Relaxed structures from a DFT study of gaseous OsI3; name: osmium triiodide

They can include metastable forms and fragments. An ion may have rearranged or come apart. Learned potentials proposed many of the starting structures.

The neutral form of OsI3 (3 I and 1 Os atoms, quartet), relaxed in ωB97X-D3(BJ):
4
pbc="F F F"
Os 0.058 -0.134 0.212
I -0.493 1.15 -1.821
I -1.972 -0.055 1.681
I 2.407 -0.961 -0.072

The cation of OsI3 (3 I and 1 Os atoms, charge +1, triplet), relaxed in ωB97X-D3(BJ):
4
pbc="F F F"
Os 0 0 0
I -0.432 1.499 -1.847
I -1.699 -0.367 1.679
I 2.13 -1.131 0.168

The anion of OsI3 (3 I and 1 Os atoms, charge -1, quintet), relaxed in ωB97X-D3(BJ):
4
pbc="F F F"
Os 0.001 0.001 -0.001
I -0.68 1.093 -2.266
I -1.716 -0.114 1.955
I 2.395 -0.98 0.313
